Relaxed structures from a DFT study of interstitial H near the interface of Si4O5N2 on Si(001)

They can include metastable forms and reference structures, such as a clean host or a free molecule. Learned potentials proposed many of the starting structures, and made any amorphous part.

A periodic cell (H7N22O54Si154, net moment 1 μB), relaxed in HSE06:
237
Lattice="11.5491 0 0 0 11.5491 0 -0.5436 -0.5228 28.8671" pbc="T T T"
O 10.931 7.236 0.166
O 0.39 11.364 0.337
Si 2.223 3.311 0.38
O 3.293 11.329 0.356
Si 10.298 11.419 0.523
Si 9.352 3.809 0.587
O 5.041 6.021 0.62
Si 4.935 11.241 0.633
Si 4.537 7.554 0.693
Si 5.228 3.278 0.797
H 1.836 4.703 0.908
Si 9.493 7.431 1
Si 2.251 7.698 1.093
Si 1.838 11.389 1.159
Si 9.555 1.781 1.847
O 5.552 8.067 1.858
Si 9.555 9.571 1.966
Si 5.497 1.462 2.128
Si 5.398 5.229 2.05
Si 1.836 1.879 2.221
Si 9.341 5.514 2.239
Si 5.528 9.659 2.303
Si 1.704 5.887 2.409
Si 1.804 9.505 2.448
Si 7.577 1.73 3.285
Si 11.354 1.907 3.417
Si 7.343 5.618 3.419
Si 7.614 9.658 3.397
Si 3.702 1.76 3.614
Si 3.656 5.6 3.607
Si 11.274 5.646 3.575
Si 11.312 9.491 3.552
Si 3.697 9.586 3.771
Si 7.479 3.668 4.745
Si 7.479 7.626 4.722
Si 7.577 -0.057 4.83
Si 11.354 -0.054 4.798
Si 3.691 3.691 4.95
Si 11.357 3.727 4.9
Si 3.707 7.551 4.935
Si 11.29 7.575 4.909
Si 3.638 -0.062 5.053
Si 5.652 -0.091 6.232
Si 9.466 -0.069 6.21
Si 5.638 3.692 6.24
Si 9.389 3.724 6.188
Si 1.719 7.559 6.211
Si 5.646 7.601 6.231
Si 9.35 7.593 6.205
Si 1.663 -0.088 6.26
Si 1.734 3.702 6.262
Si 1.7 9.504 7.549
Si 1.712 1.799 7.629
Si 5.622 1.789 7.614
Si 9.433 1.821 7.594
Si 1.734 5.652 7.596
Si 5.642 5.653 7.569
Si 9.4 5.659 7.561
Si 5.616 9.527 7.582
Si 9.411 9.534 7.554
Si 3.67 1.773 8.932
Si 3.69 5.655 8.926
Si 11.341 5.653 8.936
Si 3.638 9.524 8.883
Si 11.345 9.514 8.915
Si 7.523 1.782 8.971
Si 11.351 1.8 8.972
Si 7.52 5.653 8.969
Si 7.52 9.543 8.953
Si -0.185 -0.138 10.326
Si 3.651 -0.145 10.297
Si -0.183 3.718 10.303
Si 3.678 3.699 10.268
Si 7.511 3.707 10.294
Si -0.182 7.611 10.275
Si 3.652 7.62 10.258
Si 7.521 7.612 10.29
Si 7.51 -0.123 10.36
Si 1.764 3.679 11.64
Si 5.587 3.704 11.639
Si 9.43 3.665 11.626
Si 9.456 7.629 11.63
Si 5.572 7.683 11.613
Si 1.755 -0.151 11.696
Si 5.549 -0.136 11.684
Si 9.451 -0.132 11.7
Si 1.74 7.579 11.654
Si 9.477 5.637 12.842
Si 5.528 5.717 12.846
Si 5.552 1.782 13.029
Si 1.751 5.609 12.962
Si 1.741 1.776 13.063
Si 9.44 1.784 13.064
Si 1.798 9.476 13.079
Si 5.607 9.539 13.118
Si 9.443 9.509 13.078
Si 7.508 5.795 14.034
Si -0.217 5.456 14.246
Si 3.69 5.689 14.308
Si -0.187 1.726 14.442
Si 7.475 1.74 14.382
Si 3.665 1.827 14.443
Si -0.157 9.429 14.395
Si 3.704 9.465 14.528
Si 7.55 9.633 14.514
Si 7.326 3.879 15.276
Si -0.127 7.376 15.53
Si 7.527 7.555 15.589
Si 3.607 3.824 15.742
Si -0.19 -0.227 15.797
Si 3.722 -0.095 15.811
Si -0.266 3.632 15.827
Si 3.736 7.48 15.874
Si 7.615 -0.008 16.046
Si 9.066 3.872 16.735
Si 5.621 4.455 16.788
Si 9.483 7.084 16.773
Si 1.686 6.888 16.924
Si 1.735 0.187 17.016
H 1.718 1.687 17.02
Si 5.784 6.802 16.951
Si 1.699 4.386 17.054
Si 5.571 -0.043 17.294
N 9.292 5.433 17.414
Si 9.673 -0.045 17.46
O 8.297 2.758 17.745
O 1.382 7.845 18.231
O 5.366 10.117 18.203
O 6.04 3.948 18.328
N 5.64 1.351 18.391
N 9.764 7.637 18.409
O 9.457 10.23 18.442
O 10.245 1.106 18.51
O 1.974 3.717 18.535
O 6.296 6.966 18.507
Si 6.898 2.593 18.573
Si 9.707 6.013 18.947
Si 1.843 -0.054 19.351
Si 9.382 8.941 19.414
O 11.14 5.458 19.457
Si 4.432 9.944 19.544
N 3.559 -0.103 19.586
O 3.421 8.671 19.559
Si 1.817 8.375 19.687
Si 4.537 1.322 19.752
N 1.046 1.49 19.93
Si 7.149 7.054 19.886
Si 10.871 1.317 20.009
Si 1.923 3.04 20.009
N 7.802 8.659 20.017
O 7.408 2.289 20.067
N 8.499 5.923 20.13
N 1.197 9.991 20.06
N 3.484 2.518 20.541
O 1.37 7.102 20.677
O 10.375 9.036 20.745
O 7.563 -0.321 20.823
Si 0.457 5.705 20.81
O 5.413 9.704 20.805
O 10.619 -0.004 20.892
O 10.133 2.491 20.85
H 6.154 6.824 20.937
O 1.334 4.296 20.956
Si 7.013 9.728 21.076
Si 7.042 1.171 21.203
Si -0.099 10.196 21.177
N 5.365 1.145 21.292
Si 9.035 5.64 21.733
H 2.888 0.511 22.047
Si 3.882 1.587 22.028
N 10.77 5.871 22.029
Si 9.252 2.648 22.224
O 8.664 4.146 22.221
O 7.97 1.666 22.425
O 8.108 6.675 22.566
O 7.31 9.243 22.605
O 0.511 10.371 22.681
Si 7.235 7.793 23.324
O 5.649 7.408 23.377
O 10.188 2.338 23.49
O 4 1.989 23.599
H 1.309 4.754 23.716
Si 10.983 6.15 23.72
O 10.811 7.729 24.079
Si 1.008 10.869 24.17
O 2.525 -0.1 24.326
H 7.108 4.362 24.331
N 0.877 5.443 24.316
O 3.242 8.051 24.351
O 9.671 5.521 24.451
O 0.077 0.537 24.682
Si 4.724 7.483 24.701
Si 3.616 0.988 24.859
Si 10.452 1.62 24.906
N 7.841 7.724 24.927
N 0.893 9.453 25.127
N 7.144 4.938 25.159
Si 8.413 6.069 25.313
O 4.926 0.21 25.406
O 4.64 5.998 25.378
Si 10.927 8.714 25.366
O 9.801 9.857 25.5
O 9.186 0.848 25.551
Si 2.209 8.465 25.551
N 5.384 8.584 25.846
O 10.811 2.819 25.913
O 3.074 1.939 26.037
Si 1.382 5.509 25.968
Si 7.064 8.795 26.05
N 7.274 10.512 26.053
Si 5.779 5.123 26.162
O 1.836 7.038 26.232
Si 8.901 10.977 26.265
O 2.534 4.442 26.363
Si 5.926 -0.12 26.659
O 10.93 7.84 26.721
O 2.963 9.35 26.659
N 5.162 3.641 26.765
Si 3.474 3.244 26.93
N 8.904 6.114 26.94
N 0.05 5.181 27.023
Si 4.452 9.073 27.189
O 6.471 1.26 27.306
Si -0.378 3.53 27.304
O 6.328 5.985 27.438
Si 10.497 6.443 27.433
O 7.475 8.337 27.557
O 0.785 2.572 27.905
Si 6.142 2.737 27.917
Si 7.663 6.757 27.946
N 5.087 10.514 27.893
O 9.228 11.032 27.857
O 4.356 7.871 28.245
O 7.546 3.378 28.408
O 10.059 3.53 28.46
N 3.265 2.843 28.617
H 1.167 7.285 28.597

A periodic cell (H7N22O54Si154, charge -1), relaxed in HSE06:
237
Lattice="11.5491 0 0 0 11.5491 0 -0.5436 -0.5228 28.8671" pbc="T T T"
O 10.907 7.288 0.153
O 0.382 11.324 0.325
O 3.286 11.328 0.364
Si 10.296 11.413 0.537
Si 9.282 3.828 0.555
O 5.168 6.05 0.62
Si 4.929 11.272 0.647
Si 4.566 7.546 0.693
Si 2.3 3.576 0.768
Si 5.037 3.315 0.852
Si 9.47 7.441 1.001
Si 2.266 7.583 1.064
Si 1.826 11.354 1.159
Si 9.556 1.791 1.832
H 3.576 3.588 1.941
O 5.542 8.096 1.873
Si 9.551 9.569 1.983
Si 5.476 1.484 2.138
Si 5.486 5.237 2.051
Si 1.794 5.53 2.079
Si 9.392 5.507 2.226
Si 1.787 1.821 2.256
Si 5.521 9.686 2.311
Si 1.819 9.425 2.411
Si 7.569 1.723 3.263
Si 11.329 1.839 3.441
Si 7.404 5.621 3.42
Si 11.4 5.577 3.448
Si 7.612 9.658 3.406
Si 3.662 5.593 3.522
Si 11.335 9.453 3.54
Si 3.668 1.718 3.622
Si 3.686 9.579 3.774
Si 7.495 3.658 4.732
Si 7.505 7.617 4.72
Si 7.584 -0.055 4.828
Si 11.346 7.501 4.841
Si 11.346 11.443 4.812
Si 3.693 3.691 4.896
Si 11.369 3.707 4.865
Si 3.705 7.524 4.902
Si 3.643 -0.082 5.072
Si 9.466 -0.107 6.217
Si 1.747 3.691 6.23
Si 5.634 3.677 6.206
Si 9.407 3.706 6.167
Si 1.735 7.544 6.201
Si 9.402 7.546 6.161
Si 5.648 7.569 6.201
Si 5.66 11.431 6.231
Si 1.664 -0.109 6.264
Si 9.413 5.633 7.548
Si 1.705 9.484 7.546
Si 9.438 9.485 7.535
Si 1.721 1.792 7.612
Si 5.628 1.777 7.593
Si 9.451 1.802 7.578
Si 1.742 5.632 7.579
Si 5.646 5.629 7.551
Si 5.625 9.492 7.565
Si 3.679 1.761 8.918
Si 7.534 1.769 8.948
Si 3.697 5.641 8.915
Si 11.352 5.64 8.927
Si 3.649 9.505 8.873
Si 7.536 9.498 8.93
Si 11.357 9.497 8.915
Si 11.364 1.79 8.961
Si 7.528 5.636 8.953
Si 3.66 -0.158 10.283
Si -0.174 -0.148 10.317
Si 7.524 -0.147 10.328
Si -0.174 3.707 10.295
Si 3.685 3.685 10.257
Si 7.521 3.69 10.279
Si -0.174 7.595 10.274
Si 3.659 7.605 10.252
Si 7.529 7.587 10.287
Si 1.773 3.67 11.633
Si 5.597 3.692 11.627
Si 9.438 3.655 11.617
Si 9.464 7.616 11.629
Si 5.58 7.67 11.609
Si 1.766 -0.159 11.688
Si 5.564 -0.15 11.664
Si 9.458 -0.142 11.686
Si 1.747 7.571 11.653
Si 9.484 5.625 12.838
Si 5.536 5.703 12.84
Si 5.564 1.768 13.016
Si 1.759 5.598 12.958
Si 1.749 1.768 13.056
Si 9.445 1.774 13.055
Si 1.803 9.473 13.079
Si 5.616 9.532 13.11
Si 9.45 9.505 13.074
Si 7.515 5.786 14.028
Si -0.209 5.453 14.243
Si 3.699 5.679 14.303
Si -0.181 1.724 14.435
Si 7.483 1.735 14.377
Si 3.675 1.822 14.433
Si -0.153 9.433 14.4
Si 3.713 9.465 14.523
Si 7.558 9.634 14.512
Si 7.332 3.873 15.274
Si -0.123 7.374 15.526
Si 7.533 7.552 15.578
Si 3.616 3.818 15.741
Si -0.186 -0.217 15.806
Si 3.732 -0.092 15.809
Si -0.26 3.631 15.824
Si 3.743 7.476 15.863
Si 7.623 -0.004 16.051
Si 9.07 3.873 16.735
Si 5.629 4.454 16.788
Si 9.486 7.083 16.768
Si 5.789 6.804 16.942
Si 1.695 6.883 16.915
Si 1.746 0.199 17.015
H 1.732 1.699 17.013
Si 1.706 4.381 17.053
Si 5.577 -0.03 17.299
N 9.29 5.434 17.413
Si 9.681 -0.023 17.48
O 8.303 2.762 17.749
O 1.397 7.844 18.221
O 5.364 10.127 18.201
O 6.048 3.956 18.331
N 5.649 1.359 18.404
N 9.758 7.641 18.403
O 9.473 10.239 18.445
O 1.975 3.719 18.539
O 6.296 6.985 18.496
O 10.235 1.123 18.55
Si 6.907 2.602 18.585
Si 9.694 6.019 18.948
Si 1.846 -0.041 19.35
Si 9.386 8.946 19.41
O 11.126 5.463 19.46
Si 4.432 9.957 19.544
N 3.563 -0.089 19.592
O 3.425 8.681 19.561
Si 1.82 8.381 19.678
Si 4.543 1.336 19.766
N 1.047 1.497 19.944
Si 7.14 7.077 19.881
Si 10.872 1.323 20.05
Si 1.922 3.05 20.018
N 7.801 8.68 20.01
N 1.197 9.997 20.037
O 7.422 2.31 20.08
N 8.482 5.938 20.125
N 3.485 2.531 20.549
O 1.361 7.112 20.668
O 10.384 9.029 20.736
O 7.568 -0.295 20.82
Si 0.44 5.719 20.815
O 5.417 9.727 20.801
O 10.623 -0.014 20.908
O 10.164 2.484 20.936
H 6.135 6.855 20.922
O 1.32 4.309 20.956
Si 7.018 9.753 21.072
Si 7.057 1.196 21.22
Si -0.088 10.187 21.17
N 5.376 1.174 21.304
Si 9.009 5.664 21.736
H 2.912 0.516 22.049
Si 3.889 1.606 22.044
N 10.744 5.904 22.021
O 8.645 4.166 22.216
Si 9.26 2.679 22.296
O 7.987 1.676 22.449
O 8.074 6.708 22.547
O 7.309 9.275 22.599
O 0.553 10.347 22.656
Si 7.212 7.827 23.325
O 5.624 7.457 23.372
O 3.985 2.02 23.608
O 10.147 2.462 23.617
H 1.191 4.724 23.742
Si 10.944 6.2 23.715
O 10.782 7.78 24.068
Si 1.013 10.882 24.147
O 2.521 -0.074 24.319
H 7.099 4.364 24.349
N 0.835 5.491 24.295
O 9.625 5.57 24.432
O 3.225 8.095 24.351
O 0.05 0.546 24.583
Si 4.706 7.522 24.706
Si 3.593 1.024 24.879
N 7.816 7.766 24.923
Si 10.512 1.666 24.982
N 0.88 9.489 25.125
N 7.11 4.972 25.154
Si 8.373 6.107 25.315
O 4.905 0.25 25.419
O 4.616 6.036 25.371
Si 10.904 8.766 25.359
O 9.785 9.917 25.477
O 9.238 0.918 25.644
Si 2.191 8.496 25.555
N 5.366 8.629 25.845
O 3.017 1.965 26.041
O -0.461 2.737 26.029
Si 1.326 5.544 25.953
N 7.265 10.564 26.047
Si 7.046 8.844 26.052
Si 5.74 5.138 26.163
O 1.796 7.07 26.21
O 2.464 4.462 26.303
Si 8.895 11.021 26.285
Si 5.913 -0.072 26.673
O 10.896 7.9 26.714
O 2.946 9.367 26.672
N 5.099 3.673 26.762
Si 3.4 3.29 26.936
N 8.87 6.176 26.931
N -0.006 5.24 27.005
Si 4.44 9.105 27.202
O 6.458 1.309 27.305
Si -0.376 3.595 27.407
O 6.302 6.032 27.409
Si 10.461 6.501 27.422
O 7.448 8.382 27.559
Si 7.628 6.796 27.945
N 5.077 10.547 27.898
O 9.206 11.007 27.876
Si 6 2.742 27.984
O 9.804 3.57 28.238
O 4.362 7.902 28.257
O 0.682 2.9 28.365
N 3.165 2.986 28.601
O 7.362 3.42 28.557
H 1.206 7.307 28.574

A periodic cell (H12N44O108Si308), relaxed in HSE06:
472
Lattice="11.5491 11.5491 0 -11.5491 11.5491 0 -0.5436 -0.5228 28.8671" pbc="T T T"
O -0.635 7.28 0.161
O -0.635 18.829 0.161
O -8.249 11.317 0.349
O 3.3 11.317 0.349
O -11.159 11.352 0.331
O 0.39 11.352 0.331
Si -1.251 11.417 0.524
Si 10.298 11.417 0.524
Si -2.249 3.829 0.574
O 5.15 6.029 0.616
Si -6.608 11.247 0.635
Si 4.941 11.247 0.635
Si -2.249 15.378 0.574
O 5.15 17.578 0.616
Si 2.195 3.564 0.665
Si -6.975 7.537 0.679
Si 4.574 7.538 0.679
Si 2.195 15.113 0.665
Si -6.369 14.839 0.832
Si 5.18 14.839 0.832
Si -2.075 7.444 1
Si 2.275 7.583 1.044
Si -2.075 18.993 1
Si 2.275 19.132 1.044
Si -9.706 11.35 1.141
Si 1.843 11.35 1.141
Si -1.984 13.336 1.832
Si 9.565 13.336 1.832
O -5.994 8.074 1.862
O 5.556 8.074 1.862
Si 1.796 5.522 2.046
Si -1.993 9.572 1.974
Si 9.556 9.572 1.974
Si 1.796 17.071 2.046
Si -6.067 13.009 2.139
Si 5.482 13.009 2.139
Si -6.083 16.785 2.055
Si 5.466 16.785 2.055
Si -2.168 5.513 2.228
Si -9.707 13.379 2.245
Si 1.843 13.379 2.245
Si -2.168 17.062 2.228
Si -6.015 9.664 2.303
Si 5.534 9.664 2.303
Si 1.816 9.422 2.398
Si 1.816 20.971 2.398
Si -3.968 13.268 3.271
Si 7.581 13.268 3.271
Si -0.191 1.859 3.425
Si -4.155 5.599 3.425
Si -0.149 5.556 3.438
Si -3.931 9.648 3.399
Si 7.618 9.648 3.399
Si -0.191 13.408 3.425
Si -4.155 17.148 3.425
Si -0.149 17.105 3.438
Si 3.649 5.559 3.523
Si -0.211 9.452 3.529
Si 3.649 17.108 3.523
Si -0.211 21.001 3.529
Si -7.849 13.272 3.641
Si 3.701 13.272 3.641
Si -7.86 9.565 3.753
Si 3.689 9.565 3.753
Si -4.05 7.606 4.712
Si 7.5 7.606 4.712
Si -4.051 15.195 4.743
Si 7.498 15.195 4.743
Si -0.194 7.494 4.822
Si -0.185 11.447 4.792
Si 11.364 11.447 4.792
Si -3.966 11.482 4.825
Si 7.583 11.482 4.825
Si -0.194 19.043 4.822
Si -0.171 3.702 4.87
Si 3.698 7.513 4.886
Si -7.848 15.232 4.927
Si 3.701 15.232 4.927
Si -0.171 15.251 4.87
Si 3.698 19.062 4.886
Si -7.907 11.448 5.062
Si 3.642 11.448 5.062
Si -2.143 7.529 6.143
Si -2.143 19.078 6.143
Si -2.135 3.697 6.17
Si 1.747 3.682 6.244
Si 1.735 7.532 6.194
Si -5.907 7.554 6.191
Si 5.642 7.554 6.191
Si -5.89 11.425 6.227
Si -2.072 11.443 6.197
Si 5.659 11.425 6.227
Si 9.477 11.443 6.197
Si -5.903 15.22 6.223
Si -2.135 15.247 6.17
Si 1.747 15.231 6.244
Si 5.646 15.22 6.223
Si 1.735 19.081 6.194
Si -9.882 11.434 6.26
Si 1.667 11.434 6.26
Si -2.129 5.627 7.545
Si -2.104 9.478 7.512
Si 1.71 9.474 7.539
Si 9.445 9.478 7.512
Si -2.129 17.176 7.545
Si 1.71 21.023 7.539
Si 1.724 1.78 7.618
Si -5.9 5.626 7.557
Si 1.746 5.627 7.584
Si -5.93 9.481 7.556
Si 5.619 9.481 7.556
Si -5.922 13.314 7.598
Si -2.095 13.34 7.576
Si 1.724 13.329 7.618
Si 5.627 13.314 7.598
Si 9.454 13.34 7.576
Si -5.9 17.175 7.557
Si 1.746 17.176 7.584
Si -0.194 5.632 8.928
Si 3.7 5.633 8.918
Si -7.899 9.496 8.871
Si -4.009 9.49 8.911
Si -0.191 9.486 8.904
Si 3.65 9.496 8.871
Si 7.54 9.49 8.911
Si -7.869 13.301 8.923
Si -4.012 13.307 8.947
Si 3.68 13.301 8.923
Si 7.537 13.307 8.947
Si -0.194 17.182 8.928
Si 3.7 17.182 8.918
Si -0.191 21.036 8.904
Si -0.185 1.78 8.961
Si -4.014 5.63 8.951
Si -0.185 13.329 8.961
Si -4.014 17.179 8.951
Si -0.174 -0.161 10.312
Si -4.025 3.682 10.275
Si -0.173 3.697 10.294
Si -7.888 7.598 10.253
Si -4.016 7.583 10.28
Si -0.173 7.589 10.271
Si 3.661 7.598 10.253
Si 7.533 7.583 10.28
Si -7.888 11.381 10.285
Si -4.023 11.389 10.322
Si -0.174 11.388 10.312
Si 3.661 11.381 10.285
Si 7.526 11.389 10.322
Si -7.863 15.226 10.26
Si -4.025 15.231 10.275
Si -0.173 15.246 10.294
Si 3.686 15.226 10.26
Si -0.173 19.138 10.271
Si -2.109 3.647 11.614
Si 1.773 3.661 11.633
Si -2.085 7.61 11.626
Si -5.966 7.664 11.606
Si 5.584 7.664 11.606
Si -5.949 15.234 11.625
Si -2.109 15.196 11.614
Si 1.773 15.21 11.633
Si 5.6 15.234 11.625
Si -2.085 19.159 11.626
Si 1.748 7.562 11.65
Si -9.785 11.38 11.685
Si -5.982 11.39 11.661
Si -2.091 11.396 11.682
Si 1.764 11.38 11.685
Si 5.567 11.39 11.661
Si 9.458 11.395 11.682
Si 1.748 19.111 11.65
Si -2.064 5.617 12.835
Si -6.009 5.696 12.837
Si 5.54 5.696 12.837
Si -2.064 17.166 12.835
Si 1.758 5.591 12.957
Si -5.983 13.31 13.013
Si 5.566 13.31 13.013
Si 1.758 17.14 12.957
Si -2.103 1.764 13.051
Si 1.748 1.758 13.054
Si -9.746 9.463 13.077
Si -5.932 9.525 13.109
Si -2.1 9.496 13.073
Si 1.803 9.463 13.077
Si 5.617 9.525 13.109
Si 9.449 9.496 13.073
Si -2.103 13.313 13.051
Si 1.748 13.307 13.054
Si -4.031 5.777 14.027
Si -4.031 17.326 14.027
Si -0.21 5.443 14.242
Si -0.21 16.992 14.242
Si 3.699 5.675 14.298
Si 3.699 17.224 14.298
Si -0.182 1.713 14.434
Si -0.151 9.421 14.395
Si -4.066 13.278 14.375
Si -0.182 13.262 14.434
Si 7.483 13.278 14.375
Si -7.874 13.364 14.429
Si 3.675 13.364 14.429
Si -0.151 20.971 14.395
Si -7.836 9.46 14.522
Si 3.713 9.46 14.522
Si -3.993 9.627 14.511
Si 7.556 9.627 14.511
Si -4.219 3.866 15.274
Si -4.219 15.415 15.274
Si -0.122 7.364 15.524
Si -0.122 18.913 15.524
Si -4.016 7.543 15.575
Si 7.533 7.543 15.575
Si 3.607 3.812 15.735
Si 3.607 15.361 15.735
Si -0.266 3.619 15.825
Si -11.735 11.318 15.802
Si -0.186 11.318 15.802
Si -7.818 11.452 15.809
Si 3.731 11.452 15.809
Si -0.266 15.169 15.825
Si -7.807 7.469 15.862
Si 3.743 7.469 15.862
Si -3.932 11.54 16.052
Si 7.617 11.54 16.052
Si -2.485 3.864 16.74
Si -2.485 15.413 16.74
Si -2.063 7.078 16.766
Si -5.929 15.996 16.783
Si 5.62 15.996 16.783
Si -2.063 18.627 16.766
Si -5.761 6.796 16.938
Si 5.788 6.796 16.938
Si 1.694 6.876 16.915
Si 1.694 18.425 16.915
Si -9.804 11.742 17.013
Si 1.745 11.742 17.013
H -9.824 13.241 17.005
H 1.725 13.241 17.005
Si 1.701 4.373 17.053
Si 1.701 15.922 17.053
Si -5.978 11.515 17.308
Si 5.572 11.515 17.308
N -2.259 5.428 17.412
N -2.259 16.977 17.412
Si -1.872 11.513 17.469
Si 9.677 11.513 17.469
O -3.257 2.757 17.757
O -3.257 14.306 17.757
O 1.391 7.835 18.221
O -6.194 10.121 18.205
O 5.355 10.121 18.205
O 1.391 19.384 18.221
O -5.513 15.499 18.326
O 6.036 15.499 18.326
N -1.792 7.637 18.402
O -2.083 10.233 18.443
O 9.466 10.233 18.443
N -5.909 12.899 18.421
N 5.64 12.899 18.421
N -1.792 19.186 18.402
O -1.311 1.113 18.531
O 1.979 3.714 18.54
O -5.252 6.977 18.492
O 6.298 6.977 18.492
O -1.311 12.662 18.531
O 1.979 15.263 18.54
Si -4.654 14.147 18.592
Si 6.895 14.147 18.592
Si -1.854 6.015 18.945
Si -1.854 17.564 18.945
Si -2.166 8.942 19.41
Si -9.706 11.503 19.35
Si 1.843 11.503 19.35
Si -2.166 20.491 19.41
O -0.425 5.458 19.463
Si -7.124 9.95 19.549
Si 4.425 9.95 19.549
O -0.425 17.007 19.463
O -8.131 8.675 19.563
O 3.418 8.675 19.563
N -7.993 11.454 19.607
N 3.557 11.454 19.607
Si 1.813 8.375 19.678
Si 1.813 19.924 19.678
Si -7.015 12.877 19.786
Si 4.534 12.877 19.786
N 1.043 1.493 19.939
Si -4.41 7.071 19.877
N 1.043 13.042 19.939
Si -4.41 18.62 19.877
Si -0.681 1.318 20.032
Si 1.918 3.045 20.02
N -3.75 8.674 20.011
N 7.799 8.674 20.011
N -10.359 9.993 20.038
N 1.19 9.993 20.038
Si -0.681 12.867 20.032
Si 1.918 14.594 20.02
N -3.065 5.936 20.126
O -4.147 13.861 20.091
O 7.402 13.861 20.091
N -3.065 17.485 20.126
N -8.073 14.076 20.567
N 3.476 14.076 20.567
O 1.356 7.109 20.672
O -1.171 9.03 20.741
O 1.356 18.658 20.672
O -1.171 20.579 20.741
Si 0.441 5.713 20.814
O -6.139 9.715 20.806
O 5.41 9.715 20.806
O -3.996 11.249 20.825
O 7.553 11.249 20.825
Si 0.441 17.262 20.814
O -1.403 2.484 20.903
H -5.412 6.847 20.922
H 6.137 6.847 20.922
O -0.932 11.538 20.904
O 10.618 11.538 20.904
O -1.403 14.033 20.903
O 1.319 4.304 20.959
O 1.32 15.853 20.959
Si -4.538 9.745 21.071
Si 7.011 9.745 21.071
Si -0.093 10.19 21.169
Si -4.508 12.74 21.227
Si 7.042 12.74 21.227
Si -0.093 21.739 21.169
N -6.187 12.719 21.332
N 5.362 12.719 21.332
Si -2.536 5.655 21.731
Si -2.536 17.204 21.731
N -0.801 5.887 22.03
N -0.801 17.436 22.03
H -8.649 12.069 22.081
H 2.9 12.069 22.081
Si -7.674 13.162 22.067
Si 3.875 13.162 22.067
O -2.908 4.159 22.214
O -2.908 15.709 22.214
Si -2.299 2.67 22.265
Si -2.299 14.22 22.265
O -3.568 13.218 22.449
O 7.981 13.218 22.449
O -3.466 6.69 22.56
O -4.246 9.262 22.601
O 7.303 9.262 22.601
O -3.466 18.239 22.56
O -11.001 10.362 22.661
O 0.548 10.362 22.661
Si -4.334 7.813 23.32
Si 7.215 7.812 23.32
O -5.92 7.429 23.375
O 5.629 7.429 23.375
O -1.395 2.437 23.574
O -7.596 13.588 23.64
O 3.953 13.588 23.64
O -1.395 13.986 23.574
H 1.253 4.744 23.728
Si -0.598 6.17 23.722
H 1.253 16.293 23.728
Si -0.598 17.72 23.722
O -0.758 7.75 24.086
O -0.758 19.299 24.086
Si -10.543 10.886 24.154
Si 1.006 10.886 24.154
H -4.476 4.378 24.349
N 0.846 5.461 24.312
O -8.323 8.084 24.349
O 3.226 8.084 24.349
H -4.476 15.927 24.349
N 0.846 17.01 24.312
O -9.044 11.494 24.364
O 2.505 11.494 24.364
O -1.915 5.545 24.45
O -1.915 17.094 24.45
O 0.04 0.541 24.61
O 0.04 12.09 24.61
Si -6.843 7.51 24.701
Si 4.706 7.51 24.701
Si -1.067 1.657 24.946
N -3.731 7.752 24.922
Si -7.967 12.59 24.912
Si 3.582 12.59 24.912
Si -1.067 13.206 24.946
N -3.731 19.301 24.922
N 0.88 9.482 25.124
N 0.88 21.032 25.124
N -4.44 4.954 25.177
N -4.44 16.503 25.177
Si -3.172 6.095 25.316
Si -3.172 17.644 25.316
O -6.941 6.028 25.385
O 4.608 6.028 25.385
Si -0.641 8.755 25.359
O -6.645 11.81 25.425
O 4.904 11.81 25.425
Si -0.641 20.304 25.359
Si -9.356 8.493 25.55
Si 2.193 8.493 25.55
O -1.765 9.905 25.47
O 9.784 9.905 25.47
O -2.337 12.46 25.619
O 9.212 12.46 25.619
N -6.18 8.618 25.837
N 5.369 8.618 25.837
O -0.539 2.764 25.986
Si 1.339 5.542 25.964
Si -4.499 8.833 26.044
Si 7.05 8.833 26.044
N -4.283 10.554 26.043
N 7.266 10.554 26.043
O -0.539 14.313 25.986
Si 1.339 17.091 25.964
O -8.506 13.509 26.128
O 3.043 13.509 26.128
Si -5.811 5.147 26.178
O 1.803 7.067 26.216
Si -5.811 16.696 26.178
O 1.803 18.616 26.216
Si -2.653 11.012 26.269
Si 8.896 11.012 26.269
O 2.47 4.466 26.391
O 2.47 16.015 26.391
O -0.651 7.908 26.729
O -8.599 9.362 26.668
O 2.95 9.362 26.668
Si -5.633 11.464 26.662
Si 5.917 11.464 26.662
O -0.651 19.457 26.729
N -6.453 15.228 26.806
N 5.096 15.228 26.806
N -2.677 6.168 26.937
N -2.677 17.717 26.937
N -0.005 5.245 27.005
Si -8.147 14.841 27.015
Si 3.402 14.841 27.015
N -0.005 16.794 27.005
Si -7.105 9.096 27.189
Si 4.444 9.096 27.189
O -5.088 12.846 27.31
O 6.461 12.846 27.31
Si -0.404 3.606 27.352
O -5.247 6.029 27.429
Si -1.088 6.507 27.425
Si -0.404 15.155 27.352
O -5.247 17.578 27.429
Si -1.088 18.056 27.425
O -4.099 8.38 27.556
O 7.45 8.38 27.556
Si -3.916 6.798 27.946
N -6.463 10.537 27.892
N 5.086 10.537 27.892
O -2.331 11.015 27.862
O 9.218 11.015 27.862
Si -5.483 14.3 27.94
Si 6.066 14.3 27.94
Si -3.916 18.347 27.946
O 0.706 2.841 28.227
O -7.18 7.896 28.25
O 4.369 7.896 28.25
O 0.706 14.39 28.227
O -1.68 3.582 28.308
O -1.68 15.131 28.308
O -4.13 3.421 28.509
O -4.13 14.97 28.509
H 1.215 7.29 28.552
H 1.215 18.839 28.552
N -8.368 14.544 28.731
N 3.182 14.544 28.731
